Relaxed point defects in Cd3S2Te (Cc)

Each is one defect in a periodic cell, named by the atoms that it adds and removes. Nearby atoms may have rearranged, and its site needn't be the most stable one. Unless it was free, the lattice is the bulk crystal's, which may come from another functional.

One S vacancy (Cd24S15Te8, charge +2), relaxed in r2SCAN+rVV10:
47
Lattice="6.1638 6.4419 -6.9914 6.1638 -6.4419 -6.9914 -8.6812 6.4419 -6.9953" pbc="T T T"
Cd 2.446 5.144 -17.546
Te 1.203 7.536 -16.75
S 1.176 3.147 -16.708
S 4.831 5.358 -16.731
Cd 8.604 3.035 -14.326
Cd 1.311 2.991 -14.17
Cd 4.744 5.377 -14.183
Cd 1.156 7.713 -13.976
Cd 4.977 1.271 -13.909
S -0.088 1.033 -13.357
Te -0.129 5.254 -13.37
S 7.376 1.103 -13.226
S 3.636 3.297 -13.248
S 3.562 7.412 -13.206
S -0.145 9.721 -13.23
Cd -4.395 3.429 -11.028
Cd 0.054 0.564 -10.941
Cd -4.014 7.515 -10.781
Cd 7.21 1.049 -10.673
Cd 3.771 3.415 -10.727
Cd 0.267 5.72 -10.738
Cd -0.056 9.788 -10.675
Cd 7.519 -2.964 -10.594
Cd 3.493 7.471 -10.631
Cd 3.661 -1.216 -10.517
S 2.348 -3.285 -9.854
S 6.085 -1.041 -9.79
S 6.103 3.134 -9.757
S -5.092 5.437 -9.791
Te 2.403 1.188 -9.732
S 2.458 5.343 -9.699
Te -1.425 7.569 -9.698
Cd 5.89 -0.998 -7.258
Cd -5.218 5.302 -7.265
Cd 6.192 3.036 -7.219
Cd 2.219 5.434 -7.157
Cd 6.141 -5.224 -7.008
Cd 2.429 1.227 -6.94
S 4.832 -3.147 -6.422
Cd -1.185 2.971 -6.422
Te 1.186 -1.15 -6.261
S 4.868 1.084 -6.292
Te -2.569 5.337 -6.341
Te 4.87 5.308 -6.305
S 1.24 3.312 -6.168
Cd 1.129 -1.212 -3.474
Te -0.042 1.197 -2.793

One S vacancy (Cd24S15Te8, charge -2), relaxed in r2SCAN+rVV10:
47
Lattice="6.1638 6.4419 -6.9914 6.1638 -6.4419 -6.9914 -8.6812 6.4419 -6.9953" pbc="T T T"
Cd 6.156 3.472 -17.697
Cd 2.363 5.266 -17.427
Te 1.361 7.866 -16.882
S 1.092 3.179 -16.687
S 4.805 5.382 -16.728
Cd 8.667 3.047 -14.233
Cd 4.618 5.338 -14.183
Cd 1.149 3.046 -14.088
Cd 1.274 7.802 -14.082
Cd 4.872 1.159 -14.042
Cd -2.458 1.303 -13.914
S 7.336 1.059 -13.296
Te -0.044 5.45 -13.304
S -0.089 9.816 -13.283
S 3.587 3.205 -13.222
S 3.62 7.462 -13.171
S -0.113 1.145 -12.939
Cd 3.822 -1.372 -10.722
Cd 7.342 1.139 -10.726
Cd -3.196 3.811 -10.679
Cd -3.924 7.545 -10.657
Cd 3.627 3.348 -10.635
Cd 3.249 7.317 -10.647
Cd -0.64 4.785 -10.511
Cd -0.45 1.407 -10.072
S 6.205 -1.006 -9.851
Te 2.437 0.934 -9.88
S 2.397 -3.297 -9.811
S 6.068 3.15 -9.754
S 2.056 5.203 -9.818
Te -1.244 7.575 -9.843
S -5.068 5.471 -9.684
Cd -1.047 2.64 -7.695
Cd 6.014 -1.059 -7.283
Cd 2.17 5.323 -7.263
Cd 6.201 3.067 -7.172
Cd 2.518 1.222 -7.087
Cd -5.162 5.563 -7.101
Te -2.418 5.049 -6.531
S 4.852 -3.091 -6.297
Te 1.144 -1.128 -6.273
S 4.917 1.054 -6.254
S 1.165 3.212 -6.261
Te 4.827 5.35 -6.271
Cd 1.248 3.341 -3.714
Cd 1.228 -1.226 -3.471
Te -0.186 1.103 -2.739

One S vacancy (Cd24S15Te8, charge -1, atomic moments summing to 0.5 μB), relaxed in r2SCAN+rVV10:
47
Lattice="6.1638 6.4419 -6.9914 6.1638 -6.4419 -6.9914 -8.6812 6.4419 -6.9953" pbc="T T T"
Cd 6.143 3.457 -17.656
Cd 2.387 5.242 -17.437
Te 1.301 7.788 -16.801
S 1.074 3.175 -16.722
S 4.831 5.453 -16.745
Cd 8.689 3.039 -14.189
Cd 4.648 5.352 -14.198
Cd 1.165 3.035 -14.137
Cd 4.892 1.198 -14.045
Cd 1.226 7.756 -13.99
Cd -2.464 1.282 -13.948
S 7.345 1.055 -13.29
S 3.591 3.234 -13.252
S 3.653 7.515 -13.259
Te -0.073 5.371 -13.22
S -0.102 9.799 -13.243
S -0.113 1.137 -12.988
Cd 7.298 1.122 -10.73
Cd 3.661 3.377 -10.665
Cd 3.316 7.36 -10.701
Cd -3.924 7.542 -10.666
Cd 3.753 -1.35 -10.648
Cd -3.291 3.662 -10.647
Cd -0.537 4.697 -10.425
Cd -0.451 1.466 -10.244
Te 2.384 1.008 -9.871
S 2.391 -3.318 -9.776
S 6.161 -1.013 -9.829
S 6.078 3.153 -9.755
S 2.11 5.244 -9.846
Te -1.247 7.501 -9.84
S -5.004 5.425 -9.686
Cd -1.109 2.806 -7.692
Cd 6.003 -1.046 -7.266
Cd 2.193 5.343 -7.289
Cd 6.198 3.07 -7.175
Cd 2.507 1.237 -7.075
Cd -5.163 5.519 -7.094
Te -2.432 5.117 -6.467
Te 1.163 -1.126 -6.279
S 4.906 1.063 -6.259
S 1.125 3.236 -6.322
Te 4.829 5.351 -6.271
S 4.894 -3.105 -6.24
Cd 1.214 3.361 -3.753
Cd 1.276 -1.252 -3.482
Te -0.147 1.089 -2.766

One Te vacancy (Cd24S16Te7, charge +2), relaxed in r2SCAN+rVV10:
47
Lattice="6.1638 6.4419 -6.9914 6.1638 -6.4419 -6.9914 -8.6812 6.4419 -6.9953" pbc="T T T"
Cd 6.245 3.432 -17.651
Cd 2.476 5.122 -17.491
S 4.872 5.366 -16.773
Te 1.085 7.453 -16.766
S 1.098 3.144 -16.733
Cd 1.468 2.658 -14.316
Cd 8.641 3.024 -14.165
Cd 4.741 5.398 -14.25
Cd 1.459 8.196 -14.167
Cd 4.939 1.287 -14.058
S 7.329 1.054 -13.271
S 3.61 3.333 -13.269
S -0.128 1.115 -13.231
S 3.626 7.466 -13.237
S -0.159 9.785 -13.215
Cd -0.195 1.029 -10.676
Cd 7.12 1.07 -10.731
Cd -3.772 3.364 -10.651
Cd 3.698 3.369 -10.694
Cd -4.031 7.449 -10.713
Cd 3.452 7.505 -10.681
Cd 3.713 -1.281 -10.57
Cd -0.059 5.156 -10.016
Te -1.337 7.57 -9.894
S 6.136 -1.077 -9.753
Te 2.426 1.081 -9.769
S -1.372 3.091 -9.761
S 6.066 3.146 -9.774
S 2.39 5.363 -9.792
S 2.417 -3.286 -9.734
S -5.049 5.353 -9.735
Cd 5.433 -1.034 -7.372
Cd -1.199 2.999 -7.163
Cd 6.177 3.071 -7.244
Cd -5.229 5.431 -7.186
Cd 2.29 5.404 -7.205
Cd 6.147 -5.176 -7.043
Cd 2.436 1.299 -6.988
Te 1.187 -1.108 -6.286
S 4.888 1.104 -6.254
S 1.154 3.334 -6.258
Te -2.545 5.335 -6.346
Te 4.896 5.335 -6.265
S 4.877 -3.15 -6.216
Cd 1.23 3.359 -3.704
Cd 1.226 -1.286 -3.516
Te -0.071 1.084 -2.804

One Te vacancy (Cd24S16Te7, charge -2), relaxed in r2SCAN+rVV10:
47
Lattice="6.1638 6.4419 -6.9914 6.1638 -6.4419 -6.9914 -8.6812 6.4419 -6.9953" pbc="T T T"
Cd 2.341 5.192 -17.438
S 4.811 5.295 -16.726
Te 1.16 7.636 -16.69
S 1.081 3.22 -16.442
Cd 5.004 1.216 -14.228
Cd 4.594 5.393 -14.151
Cd -2.539 1.367 -13.956
Cd -2.031 5.799 -14.032
Cd 0.378 7.185 -13.898
Cd 1.007 3.347 -13.646
S 3.27 7.416 -13.355
S 7.417 1.141 -13.343
S 3.665 3.18 -13.316
S -0.127 0.995 -13.248
S -0.106 9.712 -13.244
Cd 0.207 4.754 -11.425
Cd 7.253 1.048 -10.773
Cd 3.407 7.464 -10.806
Cd 7.482 -3.011 -10.656
Cd -0.314 0.989 -10.7
Cd -3.641 3.444 -10.73
Cd 3.762 3.38 -10.747
Cd -0.054 9.735 -10.676
Cd -3.91 7.64 -10.543
Cd 3.775 -1.26 -10.443
Te -1.154 7.219 -10.017
S 2.343 5.328 -9.881
S 2.395 -3.291 -9.757
Te 2.384 1.107 -9.769
S -1.271 3.169 -9.793
S -5 5.417 -9.757
S 6.191 -1.023 -9.691
S 6.115 3.127 -9.727
Cd 2.136 5.357 -7.324
Cd 2.681 -3.296 -7.188
Cd -1.422 2.927 -7.227
Cd -5.171 5.346 -7.193
Cd 6.177 3.09 -7.121
Cd 2.454 1.302 -6.964
S 5.095 -2.846 -6.309
Te 1.138 -1.107 -6.277
Te -2.498 5.345 -6.266
Te 4.783 5.396 -6.27
S 1.035 3.293 -6.25
S 4.832 1.146 -6.139
Cd 1.246 -1.247 -3.467
Te -0.105 1.14 -2.791

One Te vacancy (Cd24S16Te7, charge -1, atomic moments summing to 0.5 μB), relaxed in r2SCAN+rVV10:
47
Lattice="6.1638 6.4419 -6.9914 6.1638 -6.4419 -6.9914 -8.6812 6.4419 -6.9953" pbc="T T T"
Cd 2.353 5.187 -17.474
S 4.814 5.337 -16.755
Te 1.121 7.574 -16.624
S 1.078 3.207 -16.502
Cd 4.63 5.418 -14.183
Cd 4.938 1.234 -14.145
Cd -2.106 5.617 -13.969
Cd 1.013 3.313 -13.797
Cd 0.597 7.169 -13.809
S 3.332 7.458 -13.372
S 7.376 1.118 -13.322
S 3.596 3.254 -13.311
S -0.117 1.033 -13.249
S -0.102 9.662 -13.241
Cd 0.074 5.006 -11.5
Cd 7.226 1.052 -10.755
Cd 3.422 7.474 -10.81
Cd 7.462 -3.022 -10.686
Cd -0.286 1.031 -10.693
Cd 3.737 3.404 -10.733
Cd -0.034 9.777 -10.671
Cd -3.671 3.408 -10.65
Cd -3.919 7.596 -10.553
Cd 3.808 -1.27 -10.386
S 2.26 5.346 -9.973
S -1.237 3.253 -9.884
Te -1.18 7.299 -9.95
Te 2.407 1.104 -9.774
S 2.402 -3.294 -9.748
S 6.091 3.133 -9.732
S -5.012 5.401 -9.726
S 6.235 -1.036 -9.607
Cd 2.095 5.367 -7.389
Cd -1.35 2.981 -7.291
Cd 2.636 -3.325 -7.181
Cd -5.162 5.335 -7.159
Cd 6.184 3.088 -7.131
Cd 6.135 -5.122 -6.962
Cd 2.516 1.269 -6.974
Te 1.151 -1.107 -6.268
S 1.081 3.274 -6.28
Te 4.747 5.371 -6.303
S 5.055 -2.925 -6.245
S 4.926 1.077 -6.158
Te -2.491 5.322 -6.221
Cd 1.237 -1.251 -3.459
Te -0.108 1.138 -2.787

One interstitial S atom (Cd24S17Te8, charge -2), loosely relaxed in r2SCAN+rVV10:
49
Lattice="6.1638 6.4419 -6.9914 6.1638 -6.4419 -6.9914 -8.6812 6.4419 -6.9953" pbc="T T T"
Cd 6.244 3.437 -17.476
Cd 2.384 5.24 -17.368
S 0.955 3.178 -16.971
Te 1.046 7.609 -16.79
S 4.855 5.425 -16.749
Cd 0.788 3.141 -14.445
Cd 4.775 5.282 -14.155
Cd 8.626 2.935 -14.089
Cd 5.091 1.337 -13.967
Cd 1.293 7.717 -14.028
S 3.157 3.367 -13.837
Cd -2.155 9.458 -13.681
S 7.679 0.719 -13.473
S -0.167 1.072 -13.322
Te -0.23 5.467 -13.302
S 3.709 7.489 -13.306
S 0.233 9.783 -13.018
S 5.795 2.863 -12.142
Cd 3.564 3.343 -11.241
Cd -0.239 1.055 -10.764
Cd 3.491 7.509 -10.751
Cd 6.987 1.214 -10.674
Cd -3.726 3.407 -10.717
Cd 3.643 -1.235 -10.561
Cd -4.023 7.465 -10.623
Cd 7.244 4.922 -10.484
Cd -0.03 5.223 -10.526
S 2.459 5.286 -10.034
Te 2.408 1.185 -9.872
S 6.063 -1.032 -9.809
S -1.338 3.163 -9.827
S -5.097 5.342 -9.78
Te -1.332 7.576 -9.763
S 2.47 -3.298 -9.695
S 6.207 3.141 -9.088
Cd 2.557 5.186 -7.504
Cd 5.832 -0.965 -7.267
Cd -1.24 3.064 -7.266
Cd -5.15 5.443 -7.24
Cd 6.076 -5.206 -7.065
Cd 2.564 1.35 -7.08
S 1.149 3.327 -6.425
Te -2.487 5.397 -6.351
S 4.888 -3.112 -6.277
Te 1.339 -0.99 -6.337
S 4.9 1.11 -6.154
Te 4.993 5.293 -6.153
Cd 1.109 3.447 -3.89
Te -0.024 1.074 -2.859

One interstitial S atom (Cd24S17Te8, charge -1, atomic moments summing to 0.7 μB), relaxed in r2SCAN+rVV10:
49
Lattice="6.1638 6.4419 -6.9914 6.1638 -6.4419 -6.9914 -8.6812 6.4419 -6.9953" pbc="T T T"
Cd 6.305 3.401 -17.585
Cd 2.5 5.083 -17.489
S 0.995 3.134 -16.95
S 4.899 5.354 -16.778
Te 1.263 7.46 -16.846
Cd 0.857 3.084 -14.429
Cd 8.673 3.004 -14.175
Cd 4.692 5.389 -14.212
Cd 1.215 7.74 -14.086
Cd -2.349 9.453 -13.893
Cd 4.998 1.464 -13.768
S 3.23 3.398 -13.701
S 7.541 0.886 -13.46
S -0.167 1.052 -13.32
Te -0.177 5.423 -13.299
S 3.639 7.539 -13.323
S 0.073 9.773 -13.12
S 5.56 2.799 -11.557
Cd 3.223 3.394 -11.112
Cd -0.32 1.044 -10.765
Cd 7.274 0.96 -10.848
Cd 3.474 7.509 -10.785
Cd -3.73 3.397 -10.712
Cd -3.877 7.52 -10.7
Cd 3.692 -1.194 -10.584
Cd -0.15 5.287 -10.511
S 2.329 5.399 -9.938
S 6.104 -1.059 -9.809
Te 2.3 1.107 -9.82
S -1.342 3.17 -9.822
S -4.927 5.424 -9.785
S 2.511 -3.272 -9.746
Te -1.297 7.656 -9.651
S 6.966 3.081 -9.276
Cd 2.351 5.243 -7.415
Cd 5.899 -1.002 -7.269
Cd -1.266 3.091 -7.269
Cd -5.155 5.415 -7.244
Cd 6.087 -5.192 -7.039
Cd 2.451 1.258 -7.042
S 1.115 3.288 -6.376
Te -2.495 5.426 -6.355
S 4.881 -3.11 -6.279
Te 1.205 -1.098 -6.325
S 4.852 1.074 -6.251
Te 4.898 5.288 -6.293
Cd 1.139 3.4 -3.842
Cd 1.3 -1.263 -3.522
Te -0.067 1.083 -2.83

One interstitial Te atom (Cd24S16Te9, charge -2), loosely relaxed in r2SCAN+rVV10:
49
Lattice="6.1638 6.4419 -6.9914 6.1638 -6.4419 -6.9914 -8.6812 6.4419 -6.9953" pbc="T T T"
Cd 2.531 5.454 -17.683
S 1.249 3.503 -16.842
Te 1.115 7.669 -16.824
S 4.771 5.259 -16.51
Cd 8.373 3.04 -14.256
Cd 1.101 3.043 -14.199
Cd 4.754 1.23 -13.962
Cd 4.456 5.34 -13.984
Cd 1.077 7.799 -14.039
S -0.23 9.832 -13.282
S 7.185 1.044 -13.229
Te -0.142 5.434 -13.22
S 3.464 7.543 -13.221
S 3.439 3.226 -13.092
Te -0.959 1.897 -12.249
Cd -3.308 3.029 -11.2
Cd 7.147 1.049 -10.676
Cd 3.291 7.433 -10.686
Cd -0.173 9.826 -10.733
Cd 3.676 3.414 -10.559
Cd 7.516 -2.959 -10.456
Cd -0.214 5.047 -10.413
Cd -4.227 7.45 -10.281
Cd 3.622 -1.318 -10.207
S -4.742 4.883 -10.217
S 2.186 -3.348 -9.819
S 6.073 -1.02 -9.659
Cd -0.294 1.078 -9.707
S 6.083 3.166 -9.714
S 2.254 5.343 -9.723
Te -1.433 7.532 -9.733
Te 2.47 1.13 -9.481
S -1.384 3.291 -9.064
S -5.807 7.276 -8.185
Cd -4.972 5.038 -7.608
Cd 6.227 -5.251 -7.446
Cd 2.156 5.401 -7.172
Cd 5.848 -1.04 -7.066
Cd 6.058 2.963 -7.14
S 4.635 -3.219 -6.76
Cd 2.495 1.263 -6.704
Cd -1.21 3.155 -6.59
Te 4.844 5.382 -6.457
Te 1.008 -1.11 -6.279
S 4.887 1.054 -5.984
S 1.234 3.349 -6.033
Te -2.721 5.404 -5.985
Cd 1.436 -1.357 -3.499
Te -0.127 1.065 -3.187

One interstitial Te atom (Cd24S16Te9, charge -1, atomic moments summing to 0.6 μB), loosely relaxed in r2SCAN+rVV10:
49
Lattice="6.1638 6.4419 -6.9914 6.1638 -6.4419 -6.9914 -8.6812 6.4419 -6.9953" pbc="T T T"
Cd 2.484 5.377 -17.63
S 1.213 3.344 -16.927
Te 1.134 7.649 -16.816
S 4.741 5.191 -16.505
S 0.277 0.902 -14.819
Cd 1.31 3.143 -14.327
Cd 8.291 3.124 -14.208
Cd 4.81 1.227 -13.982
Cd 4.511 5.385 -13.976
Cd 1.075 7.793 -14.033
Te -0.076 5.417 -13.29
S 7.227 1.048 -13.234
S 3.454 7.537 -13.207
S -0.204 9.812 -13.227
S 3.542 3.236 -13.107
Te -0.955 1.821 -12.451
Cd -3.352 3.153 -11.021
Cd 7.162 1.041 -10.69
Cd 3.353 7.457 -10.673
Cd -0.122 9.782 -10.686
Cd 3.67 3.388 -10.565
Cd 7.462 -3.01 -10.536
Cd -0.105 5.056 -10.491
Cd -4.136 7.422 -10.445
Cd 3.654 -1.322 -10.264
Cd -0.296 0.93 -9.964
S -4.842 5.022 -10.013
S 2.239 -3.338 -9.756
S 6.103 -1.045 -9.691
S 6.072 3.128 -9.72
S 2.308 5.35 -9.725
Te -1.393 7.471 -9.749
Te 2.438 1.091 -9.566
S -1.339 3.206 -9.302
Cd -4.967 5.116 -7.412
Cd 5.682 -5.104 -7.262
Cd 6.125 3.002 -7.165
Cd 2.107 5.368 -7.181
Cd 5.921 -1.009 -7.132
Cd 2.523 1.278 -6.792
Cd -1.233 3.065 -6.8
S 4.508 -2.994 -6.484
Te 4.769 5.312 -6.396
Te 1.009 -1.015 -6.185
S 4.918 1.07 -6.076
S 1.169 3.293 -6.102
Te -2.581 5.354 -6.038
Cd 1.352 -1.33 -3.408
Te -0.128 1.076 -2.973

S in place of one Cd atom (Cd23S17Te8, charge +1, atomic moments summing to 0.6 μB), loosely relaxed in r2SCAN+rVV10:
48
Lattice="6.1638 6.4419 -6.9914 6.1638 -6.4419 -6.9914 -8.6812 6.4419 -6.9953" pbc="T T T"
Cd 2.429 5.225 -17.574
S 1.153 3.159 -16.823
S 4.833 5.373 -16.766
Te 1.134 7.552 -16.716
Cd 1.282 3.113 -14.279
Cd 4.639 5.438 -14.211
S -1.998 1.544 -14.083
Cd 8.487 3.107 -14.122
Cd 4.886 1.28 -14.007
Cd 1.209 7.65 -13.92
S -0.003 0.964 -13.451
S 3.598 3.321 -13.26
Te -0.149 5.274 -13.274
S 7.277 1.075 -13.212
S -0.135 9.694 -13.234
S 3.641 7.536 -13.132
Cd -3.724 3.331 -10.814
Cd 7.443 -3.007 -10.659
Cd -0.292 1.033 -10.739
Cd 7.175 1.013 -10.662
Cd 3.701 3.395 -10.704
Cd -3.945 7.479 -10.746
Cd -0.012 9.833 -10.68
Cd 3.394 7.501 -10.582
Cd 3.678 -1.284 -10.481
Cd -0.031 5.141 -10.494
Te 2.349 1.104 -9.831
S -1.368 3.109 -9.781
S -4.981 5.334 -9.83
Te -1.317 7.533 -9.787
S 2.343 -3.276 -9.699
S 6.084 -1.09 -9.733
S 6.048 3.097 -9.73
S 2.392 5.35 -9.731
Cd -5.083 5.164 -7.32
Cd 5.858 -1.091 -7.178
Cd -1.227 3.031 -7.212
Cd 6.17 3.059 -7.17
Cd 2.203 5.439 -7.182
Cd 2.437 1.302 -7.04
Te 4.926 5.473 -6.379
S 4.698 -3.162 -6.332
S 4.847 1.087 -6.294
Te -2.53 5.324 -6.271
Te 1.077 -1 -6.187
S 1.145 3.323 -6.222
Cd 1.278 -1.397 -3.44
Te 0.062 1.071 -2.546

Cd in place of one S atom (Cd25S15Te8, charge +4), relaxed in r2SCAN+rVV10:
48
Lattice="6.1638 6.4419 -6.9914 6.1638 -6.4419 -6.9914 -8.6812 6.4419 -6.9953" pbc="T T T"
Cd 2.352 5.235 -17.575
S 1.09 3.124 -16.937
S 4.729 5.199 -16.672
Te 1.098 7.542 -16.7
Cd 1.478 3.661 -14.596
Cd 5.118 1.389 -14.242
Cd 8.584 3.112 -14.21
Cd 4.674 5.5 -14.136
Cd 1.017 7.581 -13.914
S 7.374 1.103 -13.275
S 3.597 3.267 -13.212
Te -0.234 5.183 -13.19
S 3.47 7.503 -13.229
S -0.16 9.727 -13.23
Cd 2.431 1.194 -12.357
Cd 7.206 1.049 -10.763
Cd -3.775 3.311 -10.774
Cd -3.923 7.468 -10.766
Cd 7.358 -2.939 -10.677
Cd 3.513 7.497 -10.686
Cd 0.042 9.831 -10.697
Cd 3.691 -1.382 -10.453
Cd 3.747 3.525 -10.462
Cd 0.004 5.113 -10.41
Cd -0.469 0.979 -9.989
S -5.045 5.357 -9.933
Te -1.313 7.527 -9.923
S 2.358 -3.335 -9.758
S 6.059 -0.992 -9.803
S 6.088 3.088 -9.782
S -1.447 3.2 -9.661
S 2.378 5.433 -9.733
Te 2.309 1.081 -9.623
Cd -4.901 4.744 -7.582
Cd 5.877 -1.014 -7.295
Cd 6.2 3.014 -7.254
Cd 5.577 -5.145 -7.234
Cd 2.241 5.424 -7.195
Cd -1.223 2.862 -7.136
Cd 2.424 1.356 -6.622
S 4.776 -3.047 -6.287
Te 1.119 -1.066 -6.299
S 4.865 1.087 -6.317
S 1.058 3.392 -6.252
Te 4.894 5.285 -6.32
Te -2.485 5.38 -6.339
Cd 1.19 -1.332 -3.524
Te 0.021 1.116 -2.871

Cd in place of one S atom (Cd25S15Te8, charge -2), relaxed in r2SCAN+rVV10:
48
Lattice="6.1638 6.4419 -6.9914 6.1638 -6.4419 -6.9914 -8.6812 6.4419 -6.9953" pbc="T T T"
Cd 2.409 5.18 -17.632
S 1.122 3.154 -16.969
S 4.757 5.31 -16.655
Te 1.169 7.541 -16.711
Cd 1.567 2.855 -14.461
Cd 8.545 3.118 -14.198
Cd 4.967 1.256 -14.055
Cd 4.733 5.47 -14.125
Cd 1.11 7.535 -13.827
S 7.386 1.062 -13.276
Cd -2.529 1.339 -13.288
Te 0.008 5.037 -13.348
S -0.001 9.726 -13.313
Cd 0.185 1.016 -13.211
S 3.804 3.329 -13.218
S 3.6 7.495 -13.111
Cd -3.948 7.492 -10.876
Cd -1.035 1.128 -10.792
Cd 0.01 9.931 -10.784
Cd 7.227 1.05 -10.719
Cd 3.648 3.306 -10.67
Cd -3.765 3.426 -10.732
Cd -0.036 5.153 -10.565
Cd 3.591 -1.126 -10.458
Cd 3.569 7.509 -10.54
Te 1.996 1.144 -9.969
S -5.039 5.407 -9.912
Te -1.305 7.584 -9.868
S 2.358 -3.249 -9.758
S 6.071 -1.038 -9.8
S 6.074 3.137 -9.812
S 2.384 5.361 -9.773
S -1.464 3.303 -9.566
Cd -4.978 5.334 -7.365
Cd 6.352 3.011 -7.252
Cd 6.074 -1.072 -7.241
Cd 2.52 1.28 -7.205
Cd 2.197 5.343 -7.219
Cd -1.184 2.949 -7.057
S 4.927 1.064 -6.43
Te 4.864 5.255 -6.421
S 4.726 -3.018 -6.295
Te 1.2 -0.991 -6.213
S 1.211 3.221 -6.234
Te -2.375 5.303 -6.24
Cd 1.18 3.334 -3.669
Cd 1.136 -1.139 -3.403
Te -0.032 1.185 -2.361

Cd in place of one S atom (Cd25S15Te8, charge -4), relaxed in r2SCAN+rVV10:
48
Lattice="6.1638 6.4419 -6.9914 6.1638 -6.4419 -6.9914 -8.6812 6.4419 -6.9953" pbc="T T T"
Cd 5.813 3.358 -17.593
Cd 2.534 5.331 -17.444
Te 1.127 7.712 -16.973
S 4.957 5.658 -16.827
S 1.377 3.175 -16.735
Cd 8.481 3.025 -14.258
Cd 4.614 5.497 -14.312
Cd 4.836 1.19 -14.167
Cd 1.286 3.077 -14.177
Cd 1.295 7.853 -14.176
Cd -2.438 1.323 -13.931
S 0.01 1.043 -13.389
Te -0.013 5.45 -13.432
S 7.26 1.026 -13.292
S 3.688 3.294 -13.291
S -0.101 9.764 -13.245
S 3.511 7.409 -13.023
Cd -3.751 3.836 -11.029
Cd -0.16 1.573 -10.779
Cd 7.167 0.985 -10.718
Cd 3.715 3.3 -10.713
Cd 0.091 4.405 -10.725
Cd -3.787 7.432 -10.636
Cd 3.637 -1.38 -10.492
Cd 3.23 7.438 -10.534
Cd 7.636 -3.038 -10.431
Te -1.118 7.148 -9.91
S 2.151 -3.292 -9.791
S 6.088 -1.119 -9.798
S 6.084 3.11 -9.756
S -5.316 5.559 -9.83
Te 2.48 1.007 -9.693
S 2.416 5.237 -9.693
Cd -1.907 3.164 -9.337
Cd 6.004 -1.029 -7.254
Cd -5.101 5.351 -7.296
Cd 6.239 3.052 -7.199
Cd 2.233 5.346 -7.173
Cd -0.912 2.731 -6.987
Cd 2.523 1.245 -6.932
S 4.726 -3.106 -6.538
Te 1.089 -1.096 -6.27
Te 4.92 5.362 -6.278
S 4.957 1.067 -6.23
Te -2.495 5.254 -6.248
S 1.378 3.28 -5.972
Cd 0.965 -1.149 -3.479
Te -0.218 1.253 -2.75

Cd in place of one S atom (Cd25S15Te8, charge +1, atomic moments summing to 0.4 μB), loosely relaxed in r2SCAN+rVV10:
48
Lattice="6.1638 6.4419 -6.9914 6.1638 -6.4419 -6.9914 -8.6812 6.4419 -6.9953" pbc="T T T"
Cd 2.446 5.128 -17.52
Te 1.277 7.61 -16.783
S 1.12 3.154 -16.69
S 4.834 5.24 -16.735
Cd 8.634 3.05 -14.32
Cd 4.728 5.298 -14.21
Cd 1.265 3.004 -14.135
Cd -2.447 1.213 -13.989
Cd 4.972 1.275 -13.97
Cd 1.189 7.714 -13.989
S 7.389 1.094 -13.262
Te -0.08 5.317 -13.309
S -0.11 9.745 -13.303
S -0.053 1.044 -13.184
S 3.619 3.256 -13.2
S 3.587 7.361 -13.217
Cd -4.158 3.549 -11.009
Cd 0.061 9.841 -10.768
Cd 7.273 1.096 -10.708
Cd 3.715 3.402 -10.656
Cd -3.964 7.552 -10.749
Cd 7.47 -2.992 -10.628
Cd 3.709 -1.216 -10.607
Cd -0.328 0.94 -10.609
Cd 3.413 7.407 -10.644
Cd -0.155 5.343 -10.522
S 2.424 -3.272 -9.866
S 6.125 -0.996 -9.837
Te 2.37 1.105 -9.827
S 6.1 3.139 -9.761
S 2.294 5.322 -9.771
S -5.089 5.486 -9.769
Te -1.363 7.698 -9.753
Cd -1.576 3.177 -9.578
Cd 5.99 -1.002 -7.284
Cd 6.19 3.041 -7.209
Cd -5.19 5.391 -7.215
Cd 2.23 5.421 -7.233
Cd 2.494 1.194 -7.051
Cd -1.096 2.849 -6.633
S 4.885 -3.142 -6.447
Te -2.475 5.248 -6.447
Te 1.194 -1.145 -6.27
S 4.903 1.057 -6.287
Te 4.872 5.322 -6.301
S 1.299 3.276 -6.216
Cd 1.143 -1.208 -3.481
Te -0.095 1.172 -2.794

Cd in place of one S atom (Cd25S15Te8, charge +3, atomic moments summing to 0.5 μB), relaxed in r2SCAN+rVV10:
48
Lattice="6.1638 6.4419 -6.9914 6.1638 -6.4419 -6.9914 -8.6812 6.4419 -6.9953" pbc="T T T"
Cd 2.387 5.221 -17.497
S 1.103 3.124 -16.889
S 4.79 5.251 -16.688
Te 1.107 7.553 -16.728
Cd 1.314 3.379 -14.458
Cd 8.588 3.106 -14.187
Cd 5.061 1.363 -14.127
Cd 4.645 5.412 -14.132
Cd 1.122 7.629 -13.95
S 7.383 1.083 -13.269
S 3.585 3.238 -13.201
Te -0.185 5.262 -13.204
S 3.548 7.506 -13.236
S -0.124 9.733 -13.23
Cd 1.755 1.144 -12.584
Cd -3.916 7.484 -10.782
Cd 7.39 -2.971 -10.707
Cd 7.186 1.046 -10.747
Cd -3.753 3.341 -10.738
Cd 3.512 7.483 -10.69
Cd 0.043 9.818 -10.684
Cd 3.757 3.485 -10.599
Cd 3.699 -1.36 -10.419
Cd 0.018 5.151 -10.425
Cd -0.392 1.015 -10.124
S -5.028 5.38 -9.89
S 6.094 -1.027 -9.784
S 6.098 3.109 -9.776
Te -1.317 7.534 -9.849
S 2.374 -3.342 -9.743
Te 2.389 1.105 -9.743
S -1.41 3.207 -9.683
S 2.413 5.399 -9.74
Cd -4.922 4.907 -7.492
Cd 5.913 -1.008 -7.266
Cd 5.629 -5.159 -7.178
Cd 6.226 3.02 -7.248
Cd 2.264 5.41 -7.203
Cd -1.256 2.974 -7.138
Cd 2.416 1.333 -6.823
S 4.797 -3.048 -6.265
Te 1.122 -1.066 -6.3
S 4.857 1.096 -6.33
S 1.085 3.369 -6.27
Te 4.91 5.274 -6.269
Te -2.483 5.428 -6.248
Cd 1.215 -1.319 -3.527
Te 0.022 1.115 -2.833
